Relaxed point defects in BiIrSe (P213)

Each is one defect in a periodic cell, named by the atoms that it adds and removes. Nearby atoms may have rearranged, and its site needn't be the most stable one. Unless it was free, the lattice is the bulk crystal's, which may come from another functional.

Pb in place of one Bi atom (Bi35Ir36PbSe36, charge -1), relaxed in r2SCAN:
108
Lattice="0 -6.3447 -12.6894 -12.6894 0 6.3447 -6.3447 12.6894 0" pbc="T T T"
Bi -3.998 -3.994 -10.336
Se -5.581 -0.766 -10.292
Bi -3.995 2.349 -10.338
Se -5.567 5.582 -10.286
Ir -6.433 -3.089 -9.608
Ir -6.429 3.257 -9.599
Ir -9.601 -0.076 -9.444
Ir -3.266 -0.083 -9.434
Ir -9.598 6.266 -9.433
Se -8.744 -2.395 -8.776
Se -8.748 3.945 -8.752
Bi -7.172 -5.52 -8.687
Se -2.429 -2.396 -8.743
Bi -7.169 0.822 -8.688
Bi -7.162 7.177 -8.694
Bi -11.853 -2.356 -7.162
Bi -5.533 -2.359 -7.165
Bi -11.866 3.995 -7.165
Bi -5.516 3.995 -7.169
Se -10.278 -5.563 -7.11
Se -10.278 0.768 -7.112
Se -3.94 0.768 -7.111
Se -10.283 7.119 -7.112
Ir -9.42 -3.259 -6.453
Ir -3.098 -3.256 -6.424
Ir -15.775 3.094 -6.426
Ir -9.432 3.091 -6.429
Ir -12.6 -6.261 -6.258
Ir -12.601 0.079 -6.26
Ir -6.263 0.078 -6.259
Ir -12.606 6.426 -6.26
Ir -6.258 6.427 -6.264
Se -13.456 -3.939 -5.562
Se -7.131 -3.945 -5.568
Se -13.458 2.402 -5.569
Se -7.113 2.401 -5.572
Se -7.112 8.751 -5.575
Bi -15.037 -0.828 -5.516
Bi -8.699 -0.845 -5.515
Bi -2.349 -0.828 -5.521
Bi -15.045 5.526 -5.508
Bi -8.694 5.522 -5.522
Pb -10.37 -4.02 -4.02
Bi -10.344 2.345 -4.001
Bi -3.999 2.35 -3.994
Bi -10.348 8.691 -3.995
Se -11.918 -0.783 -3.947
Se -5.576 -0.764 -3.946
Se -11.928 5.582 -3.941
Se -5.576 5.58 -3.947
Ir -12.801 -3.077 -3.256
Ir -6.426 -3.086 -3.251
Ir -12.774 3.245 -3.252
Ir -6.431 3.255 -3.252
Ir -6.43 9.599 -3.251
Ir -9.599 -0.075 -3.087
Ir -3.254 -0.079 -3.089
Ir -15.948 6.241 -3.077
Ir -9.602 6.265 -3.091
Se -8.751 -2.403 -2.405
Se -15.088 3.918 -2.396
Se -8.753 3.938 -2.411
Se -8.751 10.285 -2.408
Bi -13.51 0.808 -2.35
Bi -7.169 0.819 -2.343
Bi -13.532 7.173 -2.348
Bi -7.169 7.165 -2.345
Bi -11.859 -2.358 -0.841
Se -10.282 0.771 -0.768
Se -3.934 0.773 -0.766
Bi -11.869 3.994 -0.825
Bi -5.52 3.994 -0.823
Se -16.627 7.119 -0.783
Se -10.285 7.12 -0.77
Se -3.935 7.117 -0.766
Bi -11.867 10.34 -0.824
Bi -5.518 10.343 -0.822
Ir -15.774 3.08 -0.081
Ir -9.436 3.088 -0.087
Ir -3.087 3.089 -0.08
Ir -15.773 9.435 -0.076
Ir -9.433 9.438 -0.082
Ir -12.6 0.075 0.081
Ir -6.257 0.083 0.084
Ir -12.606 6.429 0.08
Ir -6.259 6.427 0.084
Bi -8.694 -0.826 0.824
Se -13.456 2.399 0.774
Se -7.116 2.402 0.768
Bi -15.046 5.521 0.818
Bi -8.697 5.52 0.818
Se -13.458 8.747 0.774
Se -7.111 8.75 0.773
Bi -8.691 11.867 0.827
Bi -10.342 2.351 2.348
Bi -16.689 8.691 2.347
Bi -10.344 8.698 2.35
Se -11.921 -0.766 2.398
Se -11.922 5.581 2.397
Se -11.924 11.927 2.401
Ir -12.775 3.258 3.094
Ir -12.776 9.601 3.094
Ir -9.603 -0.08 3.255
Ir -15.946 6.263 3.256
Se -15.092 3.94 3.94
Se -15.097 10.286 3.939
Bi -13.509 0.823 4.004
Bi -13.511 7.165 4.003

One Bi vacancy (Bi15Ir16Se16, charge +1), loosely relaxed in r2SCAN:
47
Lattice="6.3447 -6.3447 -6.3447 6.3447 6.3447 -6.3447 6.3447 -6.3447 6.3447" pbc="T T T"
Ir 12.595 -3.044 -9.589
Ir 9.446 -0.105 -9.428
Se 10.272 -2.371 -8.762
Bi 13.52 -2.33 -7.151
Se 8.75 0.78 -7.119
Se 8.765 -5.553 -7.047
Ir 9.652 -3.217 -6.558
Ir 9.594 3.089 -6.454
Ir 6.434 0.109 -6.256
Ir 12.781 -6.252 -6.247
Ir 6.43 -6.24 -6.248
Se 5.644 -3.928 -5.558
Se 11.915 -3.947 -5.571
Bi 10.346 -7.188 -5.498
Bi 10.351 -0.821 -5.528
Se 13.478 -7.112 -3.952
Bi 15.042 -4.005 -4.02
Bi 8.667 2.325 -4.018
Se 7.143 -7.056 -3.931
Se 7.119 -0.783 -3.946
Se 13.461 -0.786 -3.927
Ir 12.586 -3.078 -3.275
Ir 6.155 -3.028 -3.227
Ir 3.12 -0.114 -3.058
Ir 9.43 -0.12 -3.094
Ir 9.474 -6.568 -3.014
Se 10.122 -2.56 -2.587
Se 10.33 -8.769 -2.431
Se 3.942 -2.422 -2.375
Bi 5.515 -5.502 -2.338
Bi 11.869 -5.524 -2.335
Bi 5.54 0.844 -2.342
Bi 11.858 0.806 -2.346
Bi 13.524 -8.668 -0.851
Se 8.742 -5.569 -0.783
Bi 7.163 -2.33 -0.822
Bi 13.488 -2.325 -0.838
Se 8.765 0.768 -0.784
Ir 9.63 -9.597 -0.12
Ir 9.599 -3.272 -0.132
Ir 6.427 -6.243 0.103
Bi 10.355 -7.161 0.825
Se 5.575 -3.949 0.771
Se 11.915 -3.928 0.755
Bi 10.347 -0.841 0.796
Bi 8.697 -4.021 2.333
Ir 6.263 -3.076 3.074

One Bi vacancy (Bi15Ir16Se16, charge +3), loosely relaxed in r2SCAN:
47
Lattice="6.3447 -6.3447 -6.3447 6.3447 6.3447 -6.3447 6.3447 -6.3447 6.3447" pbc="T T T"
Ir 12.588 -3.055 -9.591
Se 10.276 -2.368 -8.784
Bi 13.521 -2.323 -7.161
Se 8.768 -5.564 -7.055
Se 8.745 0.772 -7.117
Bi 7.182 4.014 -7.143
Ir 9.657 -3.236 -6.602
Ir 9.615 3.065 -6.46
Ir 6.443 0.112 -6.257
Ir 6.441 -6.238 -6.241
Ir 12.771 -6.249 -6.231
Se 5.634 -3.923 -5.561
Se 11.914 -3.949 -5.576
Bi 10.359 -0.84 -5.566
Bi 16.699 -7.143 -5.517
Bi 15.018 -4.004 -4.03
Se 7.097 -0.77 -3.965
Bi 8.668 2.307 -4.015
Se 7.136 -7.07 -3.922
Se 13.471 -7.125 -3.945
Se 13.463 -0.782 -3.944
Ir 12.509 -3.057 -3.25
Ir 6.121 -3.015 -3.245
Ir 15.763 -6.453 -3.078
Ir 9.407 -0.235 -3.104
Ir 3.108 -0.121 -3.072
Ir 9.464 -6.595 -3.011
Se 10.323 -8.789 -2.433
Se 3.926 -2.411 -2.38
Se 10.356 -2.354 -2.36
Bi 11.862 -5.553 -2.335
Bi 5.501 -5.5 -2.343
Bi 5.518 0.85 -2.328
Bi 13.525 -8.673 -0.857
Se 8.736 -5.572 -0.779
Bi 7.139 -2.316 -0.838
Se 8.743 0.756 -0.779
Ir 9.623 -3.24 -0.214
Ir 9.621 -9.604 -0.135
Ir 6.433 -6.23 0.1
Bi 10.357 -7.169 0.816
Se 5.578 -3.949 0.768
Se 11.92 -3.938 0.757
Bi 3.998 -0.861 0.848
Bi 8.697 -4.021 2.304
Ir 6.26 -3.081 3.066
Bi 5.538 -5.528 4.007

One Bi vacancy (Bi15Ir16Se16, charge -1, atomic moments summing to 1.6 μB), relaxed in r2SCAN:
47
Lattice="6.3447 -6.3447 -6.3447 6.3447 6.3447 -6.3447 6.3447 -6.3447 6.3447" pbc="T T T"
Ir 9.457 -0.084 -9.453
Se 10.307 -2.378 -8.783
Bi 7.203 -2.346 -7.152
Bi 13.494 -2.343 -7.162
Se 8.766 -5.548 -7.056
Se 8.764 0.765 -7.113
Ir 9.643 -3.261 -6.507
Ir 9.577 3.088 -6.445
Ir 12.776 -6.262 -6.254
Ir 6.437 -6.243 -6.252
Ir 6.425 0.095 -6.265
Se 11.895 -3.957 -5.572
Se 5.619 -3.936 -5.557
Bi 10.332 -0.868 -5.512
Bi 15.037 -3.988 -3.994
Bi 8.686 2.325 -4.019
Se 7.142 -7.078 -3.936
Se 13.484 -7.113 -3.946
Se 7.122 -0.81 -3.947
Se 13.449 -0.773 -3.925
Ir 12.589 -3.076 -3.271
Ir 6.281 3.274 -3.273
Ir 12.614 -9.414 -3.25
Ir 6.186 -3.046 -3.249
Ir 3.087 -0.071 -3.074
Ir 9.432 -0.096 -3.09
Ir 9.47 -6.557 -3.028
Se 10.155 -2.519 -2.546
Se 10.329 -8.761 -2.418
Se 3.916 -2.379 -2.393
Bi 5.537 0.828 -2.356
Bi 5.537 -5.489 -2.345
Bi 11.869 -5.521 -2.34
Bi 11.855 0.81 -2.342
Bi 7.17 -2.346 -0.864
Se 8.743 -5.566 -0.784
Bi 13.493 -2.331 -0.843
Se 8.755 0.772 -0.774
Ir 9.604 -9.594 -0.101
Ir 9.593 -3.256 -0.118
Ir 6.409 -6.254 0.101
Se 11.92 -3.928 0.746
Bi 10.34 -7.163 0.828
Se 5.583 -3.936 0.762
Bi 3.997 -0.846 0.833
Bi 10.352 -0.831 0.8
Bi 8.714 -3.983 2.339

One Bi vacancy (Bi15Ir16Se16, charge -3, atomic moments summing to 1.7 μB), loosely relaxed in r2SCAN:
47
Lattice="6.3447 -6.3447 -6.3447 6.3447 6.3447 -6.3447 6.3447 -6.3447 6.3447" pbc="T T T"
Ir 9.469 -0.081 -9.443
Se 10.304 -2.388 -8.774
Bi 7.188 -2.347 -7.156
Bi 13.514 -2.343 -7.177
Se 8.756 -5.535 -7.077
Se 8.764 0.777 -7.108
Ir 9.618 -3.253 -6.485
Ir 15.956 -3.273 -6.426
Ir 9.575 3.102 -6.427
Ir 12.768 -6.263 -6.268
Ir 6.429 -6.243 -6.254
Ir 6.423 0.093 -6.275
Se 11.892 -3.951 -5.587
Bi 10.327 -7.15 -5.491
Se 5.62 -3.938 -5.546
Bi 10.333 -0.863 -5.508
Bi 15.041 -3.99 -3.983
Se 7.147 -0.847 -3.969
Bi 8.703 2.324 -3.998
Se 7.159 -7.072 -3.936
Se 13.462 -7.111 -3.928
Se 13.457 -0.777 -3.937
Ir 6.207 -3.05 -3.263
Ir 12.601 -3.086 -3.269
Ir 6.286 3.275 -3.281
Ir 3.082 -0.073 -3.068
Ir 9.442 -0.101 -3.08
Ir 9.441 -6.497 -3.042
Se 10.161 -2.53 -2.542
Se 10.307 -8.772 -2.396
Bi 5.558 -5.483 -2.364
Bi 11.826 -5.507 -2.356
Se 3.923 -2.375 -2.381
Bi 5.555 0.815 -2.38
Bi 11.86 0.812 -2.345
Bi 7.175 -2.347 -0.87
Se 8.742 -5.558 -0.811
Bi 13.495 -2.325 -0.843
Se 8.761 0.768 -0.767
Ir 9.595 -3.269 -0.103
Ir 6.407 -6.256 0.088
Se 11.928 -3.938 0.742
Bi 10.328 -7.161 0.826
Se 5.582 -3.936 0.761
Bi 10.347 -0.845 0.811
Bi 8.709 -3.985 2.341
Ir 6.27 -3.097 3.098

One Bi vacancy (Bi15Ir16Se16, charge -5), loosely relaxed in r2SCAN:
47
Lattice="6.3447 -6.3447 -6.3447 6.3447 6.3447 -6.3447 6.3447 -6.3447 6.3447" pbc="T T T"
Ir 9.476 -0.062 -9.459
Se 10.339 -2.355 -8.803
Bi 13.509 -2.351 -7.173
Se 8.753 -5.511 -7.062
Bi 7.215 -2.363 -7.134
Se 8.771 0.78 -7.109
Ir 9.661 -3.267 -6.575
Ir 15.953 -3.288 -6.425
Ir 9.571 3.106 -6.42
Ir 12.76 -6.276 -6.266
Ir 6.424 0.085 -6.276
Ir 6.432 -6.241 -6.248
Se 11.86 -3.968 -5.587
Bi 10.316 -7.143 -5.472
Se 5.611 -3.944 -5.523
Bi 10.334 -0.904 -5.522
Bi 15.034 -3.978 -3.981
Se 7.146 -0.865 -3.974
Bi 8.716 2.318 -3.997
Se 7.183 -7.067 -3.928
Se 13.456 -7.109 -3.92
Ir 12.606 -3.081 -3.261
Ir 6.139 -3.024 -3.266
Ir 6.303 3.28 -3.293
Ir 12.631 -9.443 -3.236
Ir 3.075 -0.058 -3.068
Ir 9.451 -0.101 -3.095
Ir 9.45 -6.541 -3.009
Se 10.165 -2.519 -2.534
Se 10.325 -8.799 -2.379
Bi 5.565 -5.471 -2.371
Bi 11.812 -5.501 -2.355
Se 3.894 -2.349 -2.359
Bi 5.552 0.819 -2.376
Bi 11.861 0.816 -2.336
Bi 7.16 -2.353 -0.891
Se 8.738 -5.548 -0.838
Bi 13.497 -2.323 -0.837
Se 8.755 0.762 -0.777
Ir 9.58 -3.266 -0.099
Ir 6.403 -6.257 0.084
Se 11.921 -3.944 0.748
Bi 10.319 -7.164 0.822
Se 5.585 -3.939 0.768
Bi 10.349 -0.845 0.811
Bi 8.72 -3.97 2.345
Se 7.115 -7.116 2.408

One Bi vacancy (Bi15Ir16Se16, charge +2, atomic moments summing to 0.8 μB), loosely relaxed in r2SCAN:
47
Lattice="6.3447 -6.3447 -6.3447 6.3447 6.3447 -6.3447 6.3447 -6.3447 6.3447" pbc="T T T"
Ir 12.584 -3.054 -9.587
Ir 9.434 -0.108 -9.431
Se 10.269 -2.368 -8.774
Bi 13.514 -2.324 -7.156
Se 8.767 -5.56 -7.052
Se 8.753 0.775 -7.125
Ir 9.653 -3.229 -6.583
Ir 9.599 3.08 -6.458
Ir 6.447 0.109 -6.257
Ir 12.783 -6.253 -6.237
Ir 6.438 -6.24 -6.243
Se 11.91 -3.952 -5.582
Se 5.64 -3.928 -5.564
Bi 10.356 -0.831 -5.553
Bi 15.027 -4.008 -4.022
Se 7.104 -0.78 -3.952
Bi 8.662 2.323 -4.018
Se 7.135 -7.069 -3.927
Se 13.472 -7.123 -3.946
Se 13.462 -0.786 -3.933
Ir 12.549 -3.074 -3.264
Ir 6.13 -3.021 -3.242
Ir 9.422 -0.164 -3.104
Ir 3.117 -0.118 -3.069
Ir 9.465 -6.587 -3.016
Se 10.322 -8.782 -2.43
Se 3.931 -2.412 -2.377
Se 10.291 -2.409 -2.416
Bi 5.508 -5.499 -2.339
Bi 11.863 -5.547 -2.332
Bi 5.531 0.841 -2.33
Bi 11.869 0.808 -2.342
Bi 13.525 -8.672 -0.86
Se 8.739 -5.578 -0.788
Bi 7.146 -2.324 -0.833
Bi 13.501 -2.329 -0.823
Se 8.757 0.767 -0.782
Ir 9.608 -3.261 -0.169
Ir 9.619 -9.595 -0.121
Ir 6.432 -6.233 0.104
Bi 10.364 -7.161 0.817
Se 5.571 -3.947 0.765
Se 11.918 -3.936 0.757
Bi 4.003 -0.851 0.847
Bi 10.351 -0.823 0.806
Bi 8.69 -4.022 2.316
Ir 6.255 -3.083 3.069

One Bi vacancy (Bi15Ir16Se16, charge -2, atomic moments summing to 0.8 μB), loosely relaxed in r2SCAN:
47
Lattice="6.3447 -6.3447 -6.3447 6.3447 6.3447 -6.3447 6.3447 -6.3447 6.3447" pbc="T T T"
Ir 9.464 -0.087 -9.449
Se 10.303 -2.387 -8.777
Bi 7.186 -2.342 -7.159
Bi 13.509 -2.346 -7.164
Se 8.758 -5.546 -7.075
Se 8.759 0.771 -7.118
Ir 9.625 -3.257 -6.504
Ir 15.951 -3.278 -6.433
Ir 9.579 3.095 -6.441
Ir 12.774 -6.263 -6.26
Ir 6.421 0.098 -6.265
Ir 6.433 -6.243 -6.244
Se 11.894 -3.954 -5.576
Se 5.614 -3.939 -5.556
Bi 10.333 -7.163 -5.498
Bi 10.328 -0.866 -5.52
Bi 15.043 -3.994 -3.992
Bi 8.711 2.33 -4.003
Se 7.155 -7.08 -3.926
Se 13.459 -7.107 -3.925
Se 7.129 -0.809 -3.948
Se 13.45 -0.768 -3.934
Ir 12.609 -3.08 -3.27
Ir 6.21 -3.048 -3.255
Ir 6.291 3.27 -3.273
Ir 3.092 -0.075 -3.08
Ir 9.446 -0.102 -3.092
Ir 9.453 -6.495 -3.044
Se 10.169 -2.524 -2.54
Se 10.309 -8.764 -2.401
Bi 5.543 -5.49 -2.357
Se 3.925 -2.382 -2.392
Bi 5.539 0.826 -2.357
Bi 11.841 -5.499 -2.346
Bi 11.862 0.813 -2.335
Bi 7.174 -2.345 -0.858
Se 8.74 -5.564 -0.801
Bi 13.49 -2.326 -0.84
Se 8.761 0.761 -0.777
Ir 9.597 -3.27 -0.109
Ir 6.406 -6.254 0.09
Se 11.923 -3.933 0.748
Bi 10.328 -7.169 0.815
Se 5.58 -3.938 0.76
Bi 10.351 -0.846 0.8
Bi 8.708 -3.984 2.34
Ir 6.267 -3.094 3.093

One Bi vacancy (Bi15Ir16Se16, charge -4, atomic moments summing to 0.8 μB), loosely relaxed in r2SCAN:
47
Lattice="6.3447 -6.3447 -6.3447 6.3447 6.3447 -6.3447 6.3447 -6.3447 6.3447" pbc="T T T"
Ir 9.47 -0.076 -9.451
Se 10.32 -2.373 -8.776
Bi 13.514 -2.341 -7.176
Se 8.75 -5.524 -7.08
Bi 7.194 -2.349 -7.144
Se 8.767 0.78 -7.111
Ir 9.622 -3.266 -6.522
Ir 15.947 -3.29 -6.427
Ir 12.759 -6.267 -6.263
Ir 6.419 0.097 -6.281
Ir 6.431 -6.231 -6.239
Se 11.876 -3.952 -5.589
Bi 10.311 -7.141 -5.471
Se 5.603 -3.936 -5.544
Bi 10.331 -0.888 -5.519
Bi 15.04 -3.987 -3.982
Se 7.147 -0.838 -3.974
Bi 8.714 2.326 -4.002
Se 7.172 -7.069 -3.922
Se 13.452 -7.115 -3.92
Ir 12.608 -3.083 -3.26
Ir 6.215 -3.048 -3.266
Ir 6.293 3.277 -3.282
Ir 3.095 -0.069 -3.078
Ir 9.452 -0.101 -3.091
Ir 9.438 -6.538 -3.006
Se 10.157 -2.532 -2.539
Se 10.317 -8.792 -2.384
Bi 5.553 -5.482 -2.369
Bi 11.807 -5.504 -2.359
Se 3.928 -2.368 -2.38
Bi 5.556 0.819 -2.374
Bi 11.87 0.803 -2.336
Bi 7.176 -2.341 -0.87
Se 8.728 -5.543 -0.835
Bi 13.501 -2.312 -0.838
Se 8.757 0.76 -0.774
Ir 9.594 -3.274 -0.097
Ir 3.238 -3.24 -0.086
Ir 6.398 -6.251 0.086
Se 11.93 -3.935 0.744
Bi 10.316 -7.161 0.804
Se 5.585 -3.933 0.761
Bi 10.349 -0.849 0.81
Bi 8.714 -3.977 2.348
Se 7.121 -7.12 2.399
Ir 6.271 -3.107 3.105

One Ir vacancy (Bi16Ir15Se16, charge +1), loosely relaxed in r2SCAN:
47
Lattice="6.3447 -6.3447 -6.3447 6.3447 6.3447 -6.3447 6.3447 -6.3447 6.3447" pbc="T T T"
Se 13.453 -0.85 -10.268
Ir 12.616 -3.102 -9.584
Ir 9.456 -0.086 -9.432
Se 10.297 -2.403 -8.756
Bi 13.499 -2.322 -7.163
Se 15.092 -5.543 -7.118
Bi 7.153 -2.373 -7.141
Se 8.757 0.784 -7.121
Ir 9.602 -3.287 -6.46
Ir 9.588 3.097 -6.45
Ir 15.926 -3.245 -6.443
Ir 6.435 0.105 -6.275
Ir 12.789 -6.268 -6.247
Se 11.92 -3.953 -5.585
Se 5.594 2.419 -5.577
Bi 16.66 -7.155 -5.51
Bi 10.335 -0.843 -5.524
Bi 8.668 -4.046 -4.035
Bi 15.037 -3.981 -3.989
Se 7.123 -0.774 -3.955
Bi 8.713 2.346 -4.005
Se 13.47 -7.124 -3.926
Ir 6.26 -3.079 -3.292
Ir 12.601 -3.049 -3.269
Ir 12.629 -9.444 -3.239
Ir 9.425 -6.455 -3.075
Ir 3.132 -0.098 -3.104
Ir 9.46 -0.094 -3.071
Se 10.297 -8.748 -2.405
Bi 5.553 -5.524 -2.362
Bi 11.865 -5.506 -2.356
Se 3.951 -2.393 -2.41
Se 10.265 -2.429 -2.447
Bi 5.542 0.808 -2.34
Se 8.732 -5.56 -0.769
Bi 7.177 -2.343 -0.849
Bi 13.491 -2.289 -0.828
Se 2.431 0.765 -0.835
Ir 9.633 -3.248 -0.116
Ir 6.412 -6.227 0.1
Se 11.833 -10.279 0.767
Bi 10.355 -7.161 0.804
Se 5.575 -3.927 0.767
Bi 3.988 -0.813 0.813
Bi 8.724 -3.997 2.328
Se 7.14 -7.119 2.39
Bi 5.543 -5.539 3.996

One Ir vacancy (Bi16Ir15Se16, charge +3), loosely relaxed in r2SCAN:
47
Lattice="6.3447 -6.3447 -6.3447 6.3447 6.3447 -6.3447 6.3447 -6.3447 6.3447" pbc="T T T"
Se 13.437 -0.859 -10.272
Ir 12.606 -3.097 -9.583
Ir 9.443 -0.095 -9.421
Se 10.289 -2.405 -8.748
Bi 7.167 -2.365 -7.155
Bi 13.49 -2.32 -7.162
Bi 7.256 3.872 -7.187
Se 15.067 -5.531 -7.11
Se 8.77 0.766 -7.101
Ir 9.58 -3.307 -6.462
Ir 15.916 -3.248 -6.448
Ir 6.448 0.108 -6.266
Ir 12.79 -6.254 -6.242
Se 11.914 -3.958 -5.572
Se 5.586 2.419 -5.552
Bi 16.647 -7.137 -5.475
Bi 10.345 -0.855 -5.515
Bi 8.657 -4.045 -4.041
Bi 15.039 -3.988 -3.99
Se 7.134 -0.77 -3.954
Bi 8.712 2.347 -3.983
Se 13.469 -7.097 -3.93
Ir 12.625 -9.393 -3.26
Ir 6.259 -3.075 -3.3
Ir 12.585 -3.032 -3.246
Ir 9.41 -6.451 -3.088
Ir 3.121 -0.109 -3.104
Ir 9.456 -0.109 -3.048
Se 10.283 -8.723 -2.408
Bi 5.545 -5.535 -2.367
Se 3.964 -2.402 -2.407
Se 10.265 -2.436 -2.434
Bi 11.851 -5.514 -2.348
Bi 5.539 0.814 -2.339
Bi 7.196 -2.34 -0.86
Se 2.389 0.73 -0.873
Se 8.724 -5.555 -0.77
Ir 3.3 -3.269 -0.082
Ir 9.657 -3.255 -0.114
Ir 6.421 -6.231 0.116
Se 11.791 -10.228 0.765
Bi 10.359 -7.142 0.799
Se 5.603 -3.922 0.754
Bi 3.997 -0.81 0.809
Bi 8.729 -3.99 2.335
Se 7.155 -7.11 2.405
Bi 5.521 -5.45 3.866

One Ir vacancy (Bi16Ir15Se16, charge -1), loosely relaxed in r2SCAN:
47
Lattice="6.3447 -6.3447 -6.3447 6.3447 6.3447 -6.3447 6.3447 -6.3447 6.3447" pbc="T T T"
Se 13.48 -0.84 -10.266
Ir 12.618 -3.102 -9.583
Se 10.286 -2.407 -8.769
Bi 13.497 -2.325 -7.164
Se 8.748 0.78 -7.122
Bi 7.156 4.092 -7.145
Ir 9.599 -3.261 -6.458
Ir 9.577 3.096 -6.461
Ir 15.922 -3.246 -6.447
Ir 12.776 -6.261 -6.257
Ir 6.421 0.083 -6.268
Se 11.924 -3.948 -5.577
Se 5.594 2.419 -5.58
Bi 16.737 -7.161 -5.512
Bi 10.341 -0.822 -5.531
Bi 8.685 -4.025 -4.028
Bi 15.025 -3.991 -3.996
Se 7.118 -0.785 -3.955
Bi 8.71 2.339 -4.015
Se 13.469 -7.13 -3.944
Ir 6.257 -3.089 -3.277
Ir 12.613 -3.073 -3.248
Ir 9.451 -6.447 -3.089
Ir 15.786 -6.444 -3.105
Ir 3.138 -0.088 -3.108
Ir 9.469 -0.082 -3.102
Se 10.296 -8.75 -2.42
Bi 5.545 -5.538 -2.379
Bi 11.882 -5.508 -2.352
Se 3.936 -2.398 -2.423
Se 10.275 -2.404 -2.436
Bi 5.545 0.807 -2.349
Bi 13.485 -8.728 -0.81
Se 8.738 -5.569 -0.781
Bi 7.164 -2.341 -0.836
Se 2.437 0.777 -0.837
Se 8.763 0.773 -0.772
Ir 9.608 -3.236 -0.103
Ir 6.411 -6.229 0.072
Se 11.842 -10.287 0.782
Bi 10.338 -7.17 0.803
Se 5.58 -3.936 0.772
Bi 3.981 -0.813 0.8
Bi 8.704 -4.002 2.325
Se 7.104 -7.092 2.408
Ir 6.269 -3.112 3.088
Bi 5.551 -5.538 4.118

One Ir vacancy (Bi16Ir15Se16, charge -3), relaxed in r2SCAN:
47
Lattice="6.3447 -6.3447 -6.3447 6.3447 6.3447 -6.3447 6.3447 -6.3447 6.3447" pbc="T T T"
Se 13.486 -0.825 -10.269
Ir 12.61 -3.099 -9.586
Se 10.273 -2.406 -8.776
Bi 11.889 0.798 -8.732
Bi 13.495 -2.35 -7.172
Bi 7.163 4.155 -7.152
Se 8.738 0.78 -7.114
Ir 9.602 -3.252 -6.453
Ir 9.562 3.084 -6.459
Ir 12.755 -6.264 -6.262
Ir 6.418 0.074 -6.265
Se 11.92 -3.955 -5.585
Bi 10.335 -0.814 -5.524
Se 13.469 -7.106 -3.955
Bi 8.699 -4.006 -4.011
Bi 15.038 -4.012 -4.004
Bi 8.699 2.331 -4.015
Se 7.111 -0.783 -3.948
Se 13.44 -0.753 -3.93
Ir 6.263 -3.077 -3.258
Ir 12.632 -3.09 -3.242
Ir 15.777 -6.455 -3.117
Ir 9.458 -6.439 -3.082
Ir 3.137 -0.09 -3.109
Ir 9.466 -0.08 -3.103
Se 10.281 -8.751 -2.427
Bi 11.89 -5.506 -2.351
Se 3.933 -2.412 -2.42
Se 10.292 -2.388 -2.406
Bi 5.539 0.817 -2.355
Bi 13.483 -8.724 -0.825
Se 8.744 -5.589 -0.779
Bi 7.162 -2.343 -0.816
Se 2.439 0.795 -0.838
Se 8.773 0.749 -0.75
Ir 9.579 -9.57 -0.093
Ir 9.573 -3.238 -0.09
Ir 6.412 -6.268 0.07
Se 11.943 -3.924 0.732
Se 11.862 -10.276 0.776
Bi 10.337 -7.169 0.804
Se 5.58 -3.96 0.766
Bi 3.961 -0.816 0.793
Bi 10.488 -0.829 0.819
Bi 8.685 -4.012 2.324
Ir 6.254 -3.107 3.062
Bi 5.554 -5.508 4.136

One Ir vacancy (Bi16Ir15Se16, charge +2, atomic moments summing to 0.8 μB), relaxed in r2SCAN:
47
Lattice="6.3447 -6.3447 -6.3447 6.3447 6.3447 -6.3447 6.3447 -6.3447 6.3447" pbc="T T T"
Se 13.444 -0.852 -10.271
Ir 12.611 -3.096 -9.588
Ir 9.445 -0.092 -9.425
Se 10.293 -2.404 -8.752
Bi 7.162 -2.371 -7.152
Bi 13.497 -2.322 -7.166
Bi 7.207 3.981 -7.176
Se 15.079 -5.537 -7.116
Se 8.762 0.773 -7.108
Ir 9.594 -3.299 -6.461
Ir 15.923 -3.249 -6.446
Ir 6.438 0.104 -6.271
Ir 12.789 -6.259 -6.249
Se 11.92 -3.953 -5.579
Se 5.596 2.419 -5.571
Bi 16.65 -7.143 -5.49
Bi 10.34 -0.849 -5.518
Bi 8.665 -4.044 -4.037
Bi 15.036 -3.985 -3.989
Se 7.127 -0.775 -3.956
Bi 8.713 2.344 -3.995
Se 13.468 -7.109 -3.931
Ir 12.622 -9.418 -3.253
Ir 6.26 -3.079 -3.294
Ir 12.592 -3.037 -3.257
Ir 9.417 -6.453 -3.082
Ir 3.123 -0.107 -3.103
Ir 9.455 -0.104 -3.06
Se 10.288 -8.737 -2.407
Bi 5.545 -5.53 -2.364
Bi 11.859 -5.507 -2.354
Se 3.959 -2.401 -2.407
Se 10.266 -2.431 -2.436
Bi 5.542 0.814 -2.346
Bi 7.185 -2.341 -0.852
Se 2.424 0.748 -0.855
Se 8.728 -5.555 -0.77
Ir 3.271 -3.262 -0.094
Ir 9.646 -3.252 -0.111
Ir 6.417 -6.232 0.105
Se 11.813 -10.251 0.767
Bi 10.354 -7.153 0.8
Se 5.589 -3.931 0.76
Bi 3.997 -0.816 0.812
Bi 8.722 -3.994 2.337
Se 7.144 -7.112 2.395
Bi 5.533 -5.495 3.947
